Relaxed structures from a DFT study of Co(acac)3 adsorbed on α-cristobalite SiO2(101) with 4.9 single silanols per nm²

They can include metastable forms and reference structures, such as a clean host or a free molecule. Learned potentials proposed many of the starting structures, and made any amorphous part.

A slab (C15CoH37O70Si32), relaxed in r2SCAN+rVV10 with the first 40 atoms held:
155
Lattice="12.8567 0 0 -2.0524 12.6918 0 0 0 32" pbc="T T F"
H 7.08 2.814 5
H 3.353 5.987 5
H -0.375 9.16 5
H 8.755 12.333 5
H 1.73 0.184 5.474
H 10.859 3.357 5.474
H 7.132 6.53 5.474
H 3.405 9.703 5.474
O 5.86 1.102 6.332
O 2.133 4.275 6.332
O 11.262 7.448 6.332
O 7.535 10.621 6.332
Si 6.589 2.542 6.355
Si 2.862 5.715 6.355
Si -0.866 8.888 6.355
Si 8.264 12.061 6.355
Si 2.254 0.294 6.843
O 9.267 0.518 6.773
Si 11.383 3.467 6.843
O 5.539 3.691 6.773
Si 7.656 6.64 6.843
O 1.812 6.864 6.773
Si 3.929 9.813 6.843
O 10.941 10.037 6.773
O 0 2.816 6.898
O 9.129 5.989 6.898
O 5.402 9.162 6.898
O 1.675 12.335 6.898
Si 5.232 0.017 7.345
O 2.383 1.84 7.29
Si 1.505 3.19 7.345
O 11.512 5.013 7.29
Si 10.634 6.363 7.345
O 7.785 8.186 7.29
Si 6.907 9.536 7.345
O 4.058 11.358 7.29
O 7.806 2.577 7.414
O 4.078 5.75 7.414
O 0.351 8.923 7.414
O 9.48 12.096 7.414
Si 5.378 4.894 7.847
Si 1.649 8.063 7.848
Si 10.781 11.239 7.846
Si 9.106 1.718 7.853
O 10.407 2.675 7.864
O 6.681 5.848 7.864
O 2.951 9.019 7.864
O -0.775 12.195 7.863
O 5.231 0.626 8.844
O 1.546 3.846 8.815
O 10.641 6.997 8.831
O 6.938 10.186 8.82
O 5.185 4.322 9.344
O 1.44 7.458 9.33
O 10.599 10.659 9.342
O 8.926 1.136 9.351
O 0.075 2.176 10.191
Si 0.864 3.591 10.247
O 5.453 8.552 10.228
Si 4.601 0.419 10.317
O 9.207 5.369 10.304
Si 10.002 6.781 10.296
Si 6.278 9.948 10.267
O 1.74 11.711 10.358
O -0.159 4.792 10.583
O 9.007 8.001 10.646
O 5.275 11.161 10.622
O 3.617 1.654 10.659
Si 9.41 1.354 10.882
Si 5.672 4.553 10.868
Si 1.951 7.667 10.851
Si 11.094 10.885 10.864
O 3.426 7.042 11.05
O 10.889 0.752 11.127
O 7.128 3.901 11.109
O -0.311 10.242 11.13
O 9.514 2.923 11.244
O 5.822 6.118 11.236
O 2.079 9.233 11.203
O -1.625 12.46 11.218
Si 12.436 1.138 11.336
Si 4.957 7.475 11.334
O 5.787 0.436 11.421
O 2.001 3.588 11.392
Si 8.668 4.292 11.391
O 11.185 6.784 11.4
O 7.43 9.934 11.397
Si 1.24 10.597 11.43
Si -0.36 5.906 11.745
Si 3.354 2.792 11.786
O 4.601 3.823 11.833
O 0.921 6.892 11.831
Si 8.783 9.135 11.789
O 10.03 10.163 11.838
Si 5.053 12.262 11.79
O 8.378 0.573 11.85
O -0.193 1.837 12.797
O 5.229 8.077 12.822
O 8.802 4.891 12.895
O 1.583 11.045 12.931
H 5.06 9.015 12.971
H 0.715 1.848 13.135
H 6.307 2.126 13.094
O 3.025 2.161 13.235
H -0.425 4.234 13.221
O -0.663 5.167 13.164
H 9.68 5.169 13.181
O 4.871 11.489 13.204
O 8.65 8.499 13.271
H 7.847 7.998 13.442
H 1.087 11.562 13.594
H -1.342 11.659 13.557
H 4.082 11.629 13.749
H 3.721 1.76 13.797
C 6.525 2.569 14.064
H 7.589 2.773 14.148
H 5.99 3.523 14.102
H 3.016 9.151 14.08
H 10.219 12.379 14.536
C -1.659 11.905 14.569
O 4.89 1.143 14.976
C 3.349 9.089 15.119
H 4.416 9.313 15.142
H -1.733 10.958 15.112
O 0.585 12.373 15.053
C 1.422 0.06 15.242
C 6.033 1.697 15.17
H 3.178 8.08 15.487
O 2.893 11.327 15.599
C 2.603 10.121 15.9
C 1.057 1.152 16.016
H 0.014 1.432 16.032
Co 4.006 0.104 16.288
C 6.8 1.563 16.322
H 7.762 2.053 16.334
C 1.971 1.952 16.721
H 1.941 4.068 16.737
O 3.197 1.687 16.899
C 1.666 9.729 16.858
H 1.528 8.67 17.016
C 1.513 3.249 17.32
H 0.43 3.343 17.31
C 6.403 0.875 17.471
O 5.296 0.276 17.625
C 0.917 10.609 17.641
O 0.942 11.877 17.563
H 1.892 3.339 18.338
H 8.19 1.445 18.538
H -1.021 10.454 18.503
C 7.32 0.804 18.657
H -0.033 8.986 18.703
C -0.016 10.073 18.689
H 5.599 12.464 18.785
H 6.771 1.083 19.557
H 0.294 10.447 19.666

A slab (C15CoH37O70Si32), relaxed in r2SCAN+rVV10 with the first 40 atoms held:
155
Lattice="12.8567 0 0 -2.0524 12.6918 0 0 0 32" pbc="T T F"
H 7.08 2.814 5
H 3.353 5.987 5
H -0.375 9.16 5
H 8.755 12.333 5
H 1.73 0.184 5.474
H 10.859 3.357 5.474
H 7.132 6.53 5.474
H 3.405 9.703 5.474
O 5.86 1.102 6.332
O 2.133 4.275 6.332
O 11.262 7.448 6.332
O 7.535 10.621 6.332
Si 6.589 2.542 6.355
Si 2.862 5.715 6.355
Si -0.866 8.888 6.355
Si 8.264 12.061 6.355
Si 2.254 0.294 6.843
O 9.267 0.518 6.773
Si 11.383 3.467 6.843
O 5.539 3.691 6.773
Si 7.656 6.64 6.843
O 1.812 6.864 6.773
Si 3.929 9.813 6.843
O 10.941 10.037 6.773
O 0 2.816 6.898
O 9.129 5.989 6.898
O 5.402 9.162 6.898
O 1.675 12.335 6.898
Si 5.232 0.017 7.345
O 2.383 1.84 7.29
Si 1.505 3.19 7.345
O 11.512 5.013 7.29
Si 10.634 6.363 7.345
O 7.785 8.186 7.29
Si 6.907 9.536 7.345
O 4.058 11.358 7.29
O 7.806 2.577 7.414
O 4.078 5.75 7.414
O 0.351 8.923 7.414
O 9.48 12.096 7.414
Si 9.107 1.72 7.85
Si 5.378 4.892 7.846
Si 10.782 11.239 7.85
O 10.407 2.677 7.863
O 6.679 5.849 7.862
Si 1.649 8.061 7.85
O 2.95 9.019 7.864
O -0.775 12.196 7.864
O 5.219 0.635 8.838
O 1.541 3.852 8.812
O 10.665 7.011 8.821
O 6.893 10.182 8.83
O 8.929 1.15 9.349
O 5.205 4.284 9.33
O 1.452 7.444 9.33
O 10.602 10.664 9.35
O 0.083 2.182 10.201
Si 0.858 3.605 10.244
O 9.171 5.382 10.23
Si 4.58 0.444 10.31
Si 9.984 6.783 10.258
O 5.422 8.583 10.288
Si 6.238 9.981 10.293
O 1.715 11.738 10.358
O 3.592 1.682 10.642
O -0.177 4.803 10.567
O 8.987 8.006 10.588
O 5.262 11.206 10.674
Si 9.412 1.39 10.876
Si 5.673 4.556 10.854
Si 1.933 7.676 10.859
Si 11.075 10.887 10.881
O 10.883 0.779 11.133
O 5.816 6.132 11.144
O 3.397 7.05 11.114
O 9.536 2.965 11.223
O 7.134 3.931 11.153
O 2.05 9.247 11.173
O -0.328 10.261 11.173
O -1.655 12.46 11.243
Si 12.432 1.152 11.348
O 5.765 0.483 11.409
O 1.994 3.629 11.389
Si 8.681 4.325 11.361
O 11.135 6.777 11.398
Si 4.935 7.47 11.363
O 7.422 9.963 11.397
Si 1.234 10.616 11.433
Si -0.393 5.913 11.728
Si 8.749 9.116 11.745
O 8.367 0.647 11.848
Si 3.342 2.816 11.777
O 4.598 3.84 11.824
O 0.874 6.911 11.824
O 10.004 10.135 11.835
Si 5.04 12.337 11.821
O -0.198 1.857 12.806
O 8.919 4.994 12.834
O 5.115 8.014 12.878
O 1.615 11.062 12.925
H 6.237 2.124 13.128
H 9.841 4.995 13.131
O -0.726 5.16 13.139
H 5.995 8.3 13.148
H 0.703 1.842 13.162
O 3.004 2.184 13.222
H -0.396 4.258 13.229
H 8.713 7.456 13.246
O 8.458 8.382 13.169
O 4.891 11.729 13.305
H -1.252 11.296 13.635
H 1.107 11.551 13.603
H 4.018 11.617 13.705
H 3.691 1.788 13.801
C 6.477 2.562 14.094
H 5.994 3.542 14.131
H 7.552 2.707 14.176
H 3.106 9.168 14.167
H 10.245 12.281 14.238
C -1.69 11.772 14.509
O 4.795 1.188 15.003
O 0.53 12.338 15.022
C 5.947 1.718 15.206
C 3.441 9.177 15.207
H 4.486 9.488 15.188
H 10.925 10.971 15.216
C -0.701 12.679 15.167
H 3.355 8.173 15.616
O 2.854 11.389 15.644
C 0.927 1.088 15.897
H -0.125 1.335 15.871
C 2.625 10.175 15.959
Co 3.897 0.132 16.293
C 6.688 1.593 16.377
H 7.66 2.065 16.4
H 1.651 4.036 16.538
C 1.79 1.926 16.622
O 3.013 1.696 16.858
C 1.686 9.754 16.905
H 1.601 8.692 17.085
C 1.273 3.225 17.166
H 0.186 3.263 17.163
C 6.248 0.948 17.534
O 0.825 11.875 17.539
C 0.867 10.608 17.644
O 5.132 0.361 17.672
H 1.656 3.383 18.174
H -1.083 10.394 18.471
H 8.063 1.437 18.596
H -0.051 8.959 18.695
C -0.069 10.046 18.675
C 7.115 0.929 18.758
H 5.248 12.585 19.049
H 6.581 1.405 19.583
H 0.211 10.432 19.657

A slab (C15CoH37O70Si32), relaxed in r2SCAN+rVV10 with the first 40 atoms held:
155
Lattice="12.8567 0 0 -2.0524 12.6918 0 0 0 32" pbc="T T F"
H 7.08 2.814 5
H 3.353 5.987 5
H -0.375 9.16 5
H 8.755 12.333 5
H 1.73 0.184 5.474
H 10.859 3.357 5.474
H 7.132 6.53 5.474
H 3.405 9.703 5.474
O 5.86 1.102 6.332
O 2.133 4.275 6.332
O 11.262 7.448 6.332
O 7.535 10.621 6.332
Si 6.589 2.542 6.355
Si 2.862 5.715 6.355
Si -0.866 8.888 6.355
Si 8.264 12.061 6.355
Si 2.254 0.294 6.843
O 9.267 0.518 6.773
Si 11.383 3.467 6.843
O 5.539 3.691 6.773
Si 7.656 6.64 6.843
O 1.812 6.864 6.773
Si 3.929 9.813 6.843
O 10.941 10.037 6.773
O 0 2.816 6.898
O 9.129 5.989 6.898
O 5.402 9.162 6.898
O 1.675 12.335 6.898
Si 5.232 0.017 7.345
O 2.383 1.84 7.29
Si 1.505 3.19 7.345
O 11.512 5.013 7.29
Si 10.634 6.363 7.345
O 7.785 8.186 7.29
Si 6.907 9.536 7.345
O 4.058 11.358 7.29
O 7.806 2.577 7.414
O 4.078 5.75 7.414
O 0.351 8.923 7.414
O 9.48 12.096 7.414
Si 9.106 1.718 7.845
Si 1.652 8.066 7.848
Si 10.782 11.239 7.85
O 10.406 2.676 7.863
Si 5.377 4.889 7.851
O 6.678 5.847 7.864
O 2.952 9.022 7.864
O -0.775 12.197 7.862
O 5.267 0.677 8.814
O 1.537 3.837 8.821
O 10.619 7.013 8.828
O 6.895 10.155 8.838
O 8.932 1.102 9.327
O 5.187 4.279 9.335
O 1.462 7.484 9.344
O 10.609 10.668 9.35
Si 4.587 0.431 10.247
O 0.044 2.208 10.232
O 1.757 11.701 10.205
Si 0.856 3.61 10.259
O 9.152 5.41 10.285
Si 9.966 6.81 10.292
Si 6.256 9.961 10.309
O 5.444 8.561 10.351
O 3.554 1.631 10.572
O -0.141 4.832 10.588
O 5.265 11.196 10.643
O 8.988 8.032 10.677
Si 9.403 1.376 10.849
Si 5.665 4.509 10.866
Si 1.943 7.706 10.872
Si 11.089 10.908 10.878
O 9.546 2.954 11.127
O 7.131 3.886 11.128
O -0.297 10.297 11.141
O 10.864 0.753 11.15
O 5.779 6.079 11.19
O 3.398 7.079 11.15
O 2.073 9.28 11.23
O -1.642 12.483 11.223
Si 1.254 10.666 11.35
O 5.724 0.453 11.391
Si 12.41 1.15 11.36
O 2.008 3.605 11.397
Si 8.675 4.294 11.361
O 11.153 6.795 11.392
Si 4.952 7.446 11.428
O 7.439 10.001 11.41
Si 3.337 2.743 11.73
Si -0.381 5.944 11.742
O 8.328 0.663 11.822
O 4.605 3.74 11.826
O 0.877 6.957 11.836
Si 8.766 9.165 11.824
O 10.041 10.167 11.847
Si 5.019 12.332 11.778
O -0.21 1.817 12.835
O 1.497 11.358 12.811
O 8.885 4.828 12.875
O 5.308 7.913 12.919
H 0.711 1.816 13.133
O 3.001 1.996 13.143
H 9.778 5.084 13.135
H 2.407 11.363 13.143
H 7.918 11.654 13.142
H 3.35 1.104 13.249
O -0.686 5.209 13.164
O 4.679 11.7 13.224
H -0.409 4.29 13.252
O 8.621 8.559 13.308
H 2.368 8.4 13.565
H 4.794 8.392 13.597
H 7.754 8.456 13.726
H 5.361 11.3 13.806
H 6.804 6.014 14.032
C 8.129 12.095 14.113
H 9.651 0.359 14.151
H 9.196 12.289 14.204
H 1.043 9.173 14.464
C 2.012 8.687 14.551
O 4.248 9.183 15.049
O 6.472 10.693 15.02
C 7.14 5.974 15.071
H 8.19 6.266 15.062
H 1.899 7.763 15.127
C 3.027 9.539 15.24
C 7.628 11.218 15.212
H 7.037 4.956 15.438
O 6.579 8.178 15.58
C 6.345 6.956 15.863
C 2.639 10.609 16.034
H 1.591 10.87 16.049
Co 5.603 9.601 16.301
C 8.399 11.053 16.359
H 9.371 11.524 16.372
H 5.468 0.823 16.814
C 5.421 6.514 16.814
C 3.532 11.401 16.773
H 5.327 5.448 16.96
O 4.76 11.151 16.956
H 4.013 0.03 17.438
C 3.046 12.672 17.404
O 4.606 8.623 17.542
C 7.994 10.36 17.5
C 4.632 7.352 17.602
O 6.883 9.767 17.649
H 5.514 0.077 18.407
H 2.707 7.151 18.488
H 9.851 10.783 18.516
H 3.705 5.68 18.605
C 3.717 6.766 18.638
C 8.899 10.291 18.696
H 9.069 9.245 18.956
H 8.402 10.758 19.549
H 4.042 7.096 19.627

A slab (C15CoH37O70Si32), relaxed in r2SCAN+rVV10 with the first 40 atoms held:
155
Lattice="12.8567 0 0 -2.0524 12.6918 0 0 0 32" pbc="T T F"
H 7.08 2.814 5
H 3.353 5.987 5
H -0.375 9.16 5
H 8.755 12.333 5
H 1.73 0.184 5.474
H 10.859 3.357 5.474
H 7.132 6.53 5.474
H 3.405 9.703 5.474
O 5.86 1.102 6.332
O 2.133 4.275 6.332
O 11.262 7.448 6.332
O 7.535 10.621 6.332
Si 6.589 2.542 6.355
Si 2.862 5.715 6.355
Si -0.866 8.888 6.355
Si 8.264 12.061 6.355
Si 2.254 0.294 6.843
O 9.267 0.518 6.773
Si 11.383 3.467 6.843
O 5.539 3.691 6.773
Si 7.656 6.64 6.843
O 1.812 6.864 6.773
Si 3.929 9.813 6.843
O 10.941 10.037 6.773
O 0 2.816 6.898
O 9.129 5.989 6.898
O 5.402 9.162 6.898
O 1.675 12.335 6.898
Si 5.232 0.017 7.345
O 2.383 1.84 7.29
Si 1.505 3.19 7.345
O 11.512 5.013 7.29
Si 10.634 6.363 7.345
O 7.785 8.186 7.29
Si 6.907 9.536 7.345
O 4.058 11.358 7.29
O 7.806 2.577 7.414
O 4.078 5.75 7.414
O 0.351 8.923 7.414
O 9.48 12.096 7.414
Si 9.106 1.718 7.844
Si 1.652 8.066 7.849
Si 10.782 11.239 7.849
O 10.406 2.677 7.863
Si 5.377 4.889 7.851
O 6.677 5.847 7.864
O 2.952 9.022 7.864
O -0.775 12.197 7.862
O 5.268 0.678 8.813
O 1.539 3.84 8.82
O 10.619 7.013 8.828
O 6.895 10.153 8.84
O 8.933 1.101 9.325
O 5.188 4.276 9.334
O 1.465 7.487 9.346
O 10.61 10.668 9.349
Si 4.586 0.434 10.246
O 0.042 2.216 10.229
O 1.756 11.704 10.206
Si 0.857 3.616 10.257
O 9.146 5.42 10.288
Si 9.965 6.817 10.292
Si 6.256 9.966 10.312
O 5.44 8.569 10.362
O 3.554 1.634 10.569
O -0.139 4.84 10.585
O 5.269 11.206 10.64
O 8.993 8.043 10.675
Si 9.404 1.383 10.845
Si 5.666 4.51 10.865
Si 1.943 7.711 10.875
Si 11.09 10.914 10.876
O 9.548 2.962 11.117
O 7.131 3.888 11.13
O -0.298 10.301 11.143
O 10.864 0.759 11.15
O 5.779 6.082 11.182
O 3.398 7.083 11.156
O 2.073 9.285 11.231
O -1.64 12.49 11.215
O 5.722 0.456 11.392
Si 12.411 1.156 11.357
O 2.008 3.609 11.396
Si 8.674 4.299 11.36
O 11.152 6.799 11.393
Si 4.954 7.447 11.433
O 7.438 10.006 11.414
Si 1.253 10.67 11.351
Si 3.337 2.746 11.728
Si -0.381 5.949 11.742
O 8.327 0.676 11.82
O 4.605 3.743 11.826
O 0.877 6.964 11.839
Si 8.768 9.172 11.825
O 10.04 10.179 11.847
Si 5.022 12.34 11.776
O -0.205 1.822 12.832
O 1.495 11.364 12.811
O 8.888 4.825 12.876
O 5.314 7.894 12.929
H 0.717 1.821 13.127
O 2.999 1.998 13.14
H 9.781 5.083 13.134
H 2.405 11.369 13.145
H 7.946 11.683 13.118
H 3.347 1.104 13.245
O -0.687 5.211 13.162
O 4.689 11.706 13.222
H -0.406 4.293 13.25
O 8.63 8.56 13.306
H 2.411 8.408 13.569
H 4.819 8.4 13.601
H 7.77 8.476 13.742
H 5.38 11.316 13.801
H 9.677 0.393 14.121
H 6.857 6.042 14.06
C 8.158 12.13 14.087
H 9.224 12.328 14.174
H 1.084 9.179 14.468
C 2.056 8.699 14.555
O 4.29 9.207 15.049
O 6.508 10.726 15.005
C 7.197 6.01 15.098
H 8.247 6.302 15.083
H 1.951 7.778 15.136
C 3.068 9.561 15.236
C 7.662 11.258 15.192
H 7.096 4.995 15.473
O 6.624 8.216 15.581
C 6.404 6.997 15.886
C 2.677 10.638 16.018
H 1.628 10.897 16.03
Co 5.645 9.642 16.296
C 8.436 11.105 16.338
H 9.406 11.58 16.346
C 3.568 11.441 16.749
H 5.52 0.864 16.787
C 5.496 6.562 16.855
O 4.796 11.195 16.936
H 5.417 5.498 17.021
C 5.13 0.024 17.368
H 4.044 0.082 17.377
O 4.656 8.672 17.549
C 8.037 10.416 17.484
C 4.702 7.404 17.633
O 6.927 9.822 17.639
H 5.523 0.117 18.38
H 2.78 7.174 18.518
H 9.871 10.899 18.515
H 3.82 5.738 18.688
C 3.8 6.825 18.685
C 8.951 10.343 18.672
H 9.189 9.297 18.873
H 8.432 10.73 19.55
H 4.11 7.196 19.663

A slab (H16O64Si32), relaxed in r2SCAN+rVV10 with the first 40 atoms held:
112
Lattice="12.8567 0 0 -2.0524 12.6918 0 0 0 25" pbc="T T F"
H 7.08 2.814 5
H 3.353 5.987 5
H -0.375 9.16 5
H 8.755 12.333 5
H 1.73 0.184 5.474
H 10.859 3.357 5.474
H 7.132 6.53 5.474
H 3.405 9.703 5.474
O 5.86 1.102 6.332
O 2.133 4.275 6.332
O 11.262 7.448 6.332
O 7.535 10.621 6.332
Si 6.589 2.542 6.355
Si 2.862 5.715 6.355
Si -0.866 8.888 6.355
Si 8.264 12.061 6.355
Si 2.254 0.294 6.843
O 9.267 0.518 6.773
Si 11.383 3.467 6.843
O 5.539 3.691 6.773
Si 7.656 6.64 6.843
O 1.812 6.864 6.773
Si 3.929 9.813 6.843
O 10.941 10.037 6.773
O 0 2.816 6.898
O 9.129 5.989 6.898
O 5.402 9.162 6.898
O 1.675 12.335 6.898
Si 5.232 0.017 7.345
O 2.383 1.84 7.29
Si 1.505 3.19 7.345
O 11.512 5.013 7.29
Si 10.634 6.363 7.345
O 7.785 8.186 7.29
Si 6.907 9.536 7.345
O 4.058 11.358 7.29
O 7.806 2.577 7.414
O 4.078 5.75 7.414
O 0.351 8.923 7.414
O 9.48 12.096 7.414
Si 10.78 11.24 7.849
Si 9.104 1.717 7.853
O 10.408 2.672 7.864
Si 5.377 4.893 7.851
O 6.68 5.846 7.865
Si 1.649 8.065 7.854
O 2.953 9.018 7.864
O -0.773 12.193 7.864
O 5.256 0.653 8.827
O 1.549 3.822 8.828
O 10.64 6.995 8.83
O 6.944 10.164 8.827
O 8.902 1.136 9.347
O 5.177 4.322 9.349
O 1.438 7.507 9.355
O 10.583 10.683 9.351
O 0.1 2.129 10.21
Si 4.619 0.379 10.276
Si 0.882 3.547 10.265
O 9.241 5.329 10.294
Si 10.011 6.755 10.296
O 5.482 8.519 10.27
Si 6.297 9.921 10.28
O 1.796 11.647 10.259
O 3.573 1.562 10.633
O -0.136 4.744 10.617
O 5.284 11.137 10.603
O 9 7.958 10.658
Si 9.41 1.33 10.873
Si 5.69 4.52 10.873
Si 1.95 7.663 10.884
Si 11.095 10.864 10.875
O 3.426 7.038 11.044
O 10.886 0.702 11.061
O 7.152 3.879 11.072
O -0.29 10.229 11.057
Si 12.418 1.096 11.342
O 9.535 2.891 11.257
O 5.8 6.076 11.282
O 2.074 9.218 11.325
O -1.621 12.427 11.29
O 5.785 0.412 11.393
O 2.036 3.527 11.403
Si 8.688 4.264 11.389
O 11.206 6.763 11.385
Si 4.956 7.448 11.37
O 7.454 9.921 11.403
Si 1.246 10.599 11.373
Si 3.391 2.717 11.747
O 8.387 0.541 11.847
O 4.643 3.729 11.83
Si -0.356 5.875 11.761
O 0.929 6.855 11.842
Si 8.794 9.097 11.803
O 10.06 10.101 11.841
Si 5.059 12.247 11.763
O -0.281 1.818 12.802
O 8.786 4.879 12.883
O 5.195 8.032 12.867
O 1.508 11.231 12.856
H 5.025 8.964 13.045
H 1.185 12.123 13.029
H 0.56 1.684 13.25
O 3.181 1.95 13.181
H -0.487 4.206 13.237
O -0.675 5.15 13.18
H 9.654 5.118 13.224
O 4.812 11.495 13.185
O 8.659 8.465 13.281
H 3.886 11.442 13.448
H 7.864 7.959 13.472
H 3.61 2.331 13.95

The free adsorbate (C15CoH21O6), relaxed in r2SCAN+rVV10:
43
C15CoH21O6
Co 0.009 0.006 -0.001
C -3.404 -0.187 -2.338
C -2.429 0.312 -1.309
O -1.375 -0.385 -1.205
C -2.726 1.46 -0.57
C -1.882 2.01 0.399
C -2.301 3.249 1.138
O -0.749 1.554 0.74
H -4.306 0.42 -2.379
H -2.921 -0.188 -3.316
H -3.669 -1.221 -2.11
H -3.667 1.956 -0.761
H -3.261 3.628 0.795
H -1.538 4.018 1.013
H -2.358 3.024 2.204
C 3.407 0.904 2.19
C 2.435 0.887 1.044
O 1.393 0.194 1.251
C 2.723 1.602 -0.122
C 1.883 1.654 -1.237
C 2.293 2.449 -2.444
O 0.76 1.075 -1.347
H 3.689 -0.12 2.439
H 4.299 1.484 1.963
H 2.914 1.324 3.068
H 3.654 2.148 -0.163
H 1.519 3.184 -2.671
H 2.362 1.78 -3.304
H 3.245 2.954 -2.3
C 1.655 -3.63 -1.105
C 0.821 -2.634 -0.35
O 0.946 -1.436 -0.749
C -0.003 -3.066 0.692
C -0.816 -2.221 1.452
C -1.657 -2.79 2.56
O -0.923 -0.965 1.305
H 2.704 -3.332 -1.056
H 1.365 -3.613 -2.157
H 1.544 -4.639 -0.715
H -0.011 -4.121 0.927
H -1.558 -3.87 2.638
H -2.702 -2.529 2.387
H -1.363 -2.328 3.504
